Relaxed structures: Fm-3m Cs2TeBr6(100) on I4/mmm BaO2(001)

1 cell of Cs2TeBr6(100) on 4 of BaO2(001), with [01-1] along [100]; the film is strained by −1.5% and −1.5% in the plane and +1.4% along its normal. The learned potential PET-MAD placed the film on the substrate, for up to three pairs of terminations. DFT then relaxed up to 6 Å on each side of the interface, with the rest of the substrate held and the rest of the film rigid, and the same atoms of each slab alone.

The interface (24 Ba, 24 Br, 8 Cs, 48 O and 4 Te atoms), relaxed in r2SCAN+rVV10:
108
Lattice="7.5807 0 0 0 7.5807 0 0 0 57.6" pbc="T T F"
O 3.787 3.781 7.24
O 7.577 3.781 7.24
O 3.787 7.572 7.24
O 7.577 7.572 7.24
Ba 1.89 1.881 7.999
Ba 5.68 1.881 7.999
Ba 1.89 5.672 7.999
Ba 5.68 5.672 7.999
O 3.784 3.783 8.734
O 7.574 3.783 8.734
O 3.784 7.573 8.734
O 7.574 7.573 8.734
O 1.892 1.896 10.637
O 5.683 1.896 10.637
O 1.892 5.687 10.637
O 5.683 5.687 10.637
Ba 3.787 3.784 11.379
Ba 7.577 3.784 11.379
Ba 3.787 7.574 11.379
Ba 7.577 7.574 11.379
O 1.895 1.895 12.116
O 5.686 1.895 12.116
O 1.895 5.686 12.116
O 5.686 5.686 12.116
O 0 0 14.033
O 3.79 0 14.033
O 0 3.79 14.033
O 3.79 3.79 14.033
Ba 1.895 1.895 14.778
Ba 5.686 1.895 14.778
Ba 1.895 5.686 14.778
Ba 5.686 5.686 14.778
O 0 0 15.523
O 3.79 0 15.523
O 0 3.79 15.523
O 3.79 3.79 15.523
O 1.895 1.895 17.439
O 5.686 1.895 17.439
O 1.895 5.686 17.439
O 5.686 5.686 17.439
Ba 0 0 18.184
Ba 3.79 0 18.184
Ba 0 3.79 18.184
Ba 3.79 3.79 18.184
O 1.895 1.895 18.929
O 5.686 1.895 18.929
O 1.895 5.686 18.929
O 5.686 5.686 18.929
O 0 0 20.846
O 3.79 0 20.846
O 0 3.79 20.846
O 3.79 3.79 20.846
Ba 1.889 1.895 21.593
Ba 5.692 1.895 21.592
Ba 1.879 5.685 21.59
Ba 5.702 5.685 21.59
O 0 0.011 22.33
O 0 3.78 22.33
O 3.79 3.802 22.32
O 3.79 7.569 22.319
O 1.923 1.896 24.259
O 5.654 1.896 24.251
O 1.849 5.686 24.252
O 5.732 5.686 24.25
Ba 3.791 3.823 24.894
Ba 3.791 7.549 24.893
Ba 7.58 0.011 25.067
Ba 7.58 3.779 25.067
O 1.986 1.895 25.746
O 5.597 1.895 25.738
O 1.903 5.686 25.741
O 5.677 5.685 25.739
Br 7.539 1.889 28.22
Cs 3.744 1.89 28.551
Te 7.538 1.886 30.982
Br 1.878 3.807 31.005
Br 5.618 3.807 31.003
Br 1.878 7.547 31.002
Br 5.617 7.547 31
Cs 3.747 1.885 33.75
Br 7.537 1.885 33.681
Cs 7.536 5.676 33.72
Br 3.745 5.675 33.781
Br 5.645 0.018 36.497
Br 1.845 3.752 36.5
Br 5.673 3.778 36.499
Te 3.746 5.675 36.499
Br 1.823 7.575 36.499
Br 3.746 5.675 39.22
Cs 3.746 1.885 39.255
Br 7.535 1.885 39.291
Cs 7.537 5.677 39.256
Te 7.536 1.885 42.012
Br 1.855 3.808 42.011
Br 5.613 3.785 42.013
Br 5.635 7.542 42.013
Br 1.882 7.568 42.012
Br 7.539 1.883 44.731
Cs 3.754 1.884 44.792
Cs 7.54 5.669 44.754
Br 3.749 5.675 44.883
Br 1.831 0.003 47.531
Br 5.66 0.011 47.531
Br 1.842 3.756 47.532
Br 5.668 3.764 47.526
Te 3.752 5.677 47.595
Cs 7.542 5.668 49.932
Br 3.753 5.68 50.347

The strained slab of Fm-3m Cs2TeBr6(100) alone (24 Br, 8 Cs and 4 Te atoms), relaxed in r2SCAN+rVV10:
36
Lattice="7.5807 0 0 0 7.5807 0 0 0 35.84" pbc="T T F"
Br 7.537 1.888 6.836
Cs 3.745 1.884 7.27
Te 7.535 1.884 9.594
Br 1.874 3.803 9.657
Br 5.616 3.805 9.656
Br 1.872 7.542 9.655
Br 5.615 7.543 9.654
Br 7.534 1.882 12.303
Cs 3.743 1.882 12.421
Br 3.739 5.674 12.443
Cs 7.532 5.674 12.38
Br 5.636 0.017 15.16
Br 1.836 3.751 15.162
Br 5.664 3.777 15.161
Te 3.737 5.674 15.161
Br 1.814 7.575 15.162
Cs 3.737 1.884 17.917
Br 3.738 5.674 17.882
Cs 7.528 5.676 17.918
Br 7.526 1.884 17.953
Te 7.527 1.884 20.674
Br 1.846 3.808 20.673
Br 5.604 3.785 20.675
Br 5.626 7.542 20.675
Br 1.873 7.568 20.674
Br 7.53 1.883 23.393
Cs 7.531 5.669 23.417
Cs 3.745 1.883 23.454
Br 3.741 5.675 23.546
Br 1.822 0.003 26.193
Br 5.651 0.01 26.193
Br 1.833 3.756 26.194
Br 5.659 3.764 26.188
Te 3.743 5.677 26.257
Cs 7.533 5.668 28.594
Br 3.744 5.679 29.009
